Relaxed point defects in La2SrW2ReN9 (P-1)

Each is one defect in a periodic cell, named by the atoms that it adds and removes. Nearby atoms may have rearranged, and its site needn't be the most stable one. Unless it was free, the lattice is the bulk crystal's, which may come from another functional.

One N vacancy (La8N35Re4Sr4W8, net moment 1 μB), relaxed in r2SCAN:
59
Lattice="-6.6081 -8.049 0.152 -7.6627 0.259 -7.44 -3.7726 -16.036 -7.5773" pbc="T T T"
La -12.562 -19.188 -13.174
N -10.524 -14.398 -13.18
W -10.057 -16.218 -13.024
La -13.269 -15.043 -12.962
W -10.885 -12.584 -12.92
N -11.695 -16.969 -12.782
N -9.151 -16.375 -11.466
N -10.145 -12.069 -11.342
Sr -14.744 -21.963 -11.248
Sr -15.577 -17.799 -11.088
N -13.626 -19.618 -11.023
N -14.621 -15.338 -10.909
N -11.084 -19.105 -9.578
N -12.087 -14.769 -9.592
W -12.887 -19.132 -9.45
N -12.965 -10.933 -9.463
La -10.456 -16.668 -9.426
W -13.726 -15.512 -9.358
N -13.328 -17.331 -9.17
La -11.176 -12.616 -9.213
N -9.032 -14.237 -8.87
N -8.159 -18.11 -8.825
N -10.961 -6.03 -8.802
N -6.993 -12.128 -8.137
N -8.915 -3.93 -8.051
N -6.174 -14.985 -8.03
N -8.095 -6.795 -7.983
Re -7.628 -13.841 -7.845
Re -9.549 -5.65 -7.781
Re -8.488 -18.156 -7.095
N -9.947 -17.03 -6.878
N -11.965 -8.823 -6.879
N -9.101 -19.878 -6.818
N -11.036 -11.82 -6.822
Re -10.528 -10.025 -6.719
N -7.084 -17.766 -6.066
N -7.955 -13.862 -6.119
N -8.97 -9.581 -6.057
N -9.884 -5.689 -6.058
La -6.905 -11.303 -5.682
N -4.788 -6.554 -5.665
W -4.328 -8.354 -5.476
La -7.548 -7.159 -5.46
N -5.025 -12.844 -5.369
W -5.144 -4.715 -5.45
N -5.961 -9.11 -5.276
N -6.953 -4.717 -5.324
N -3.427 -8.538 -3.916
N -4.396 -4.219 -3.873
Sr -9.019 -14.065 -3.725
Sr -3.313 -1.871 -3.65
N -7.855 -11.723 -3.493
N -8.892 -7.435 -3.402
N -6.39 -6.804 -2.051
W -7.112 -11.212 -1.928
La -4.818 -8.683 -1.871
W -8.007 -7.6 -1.846
N -7.487 -9.391 -1.674
La -5.417 -4.608 -1.72
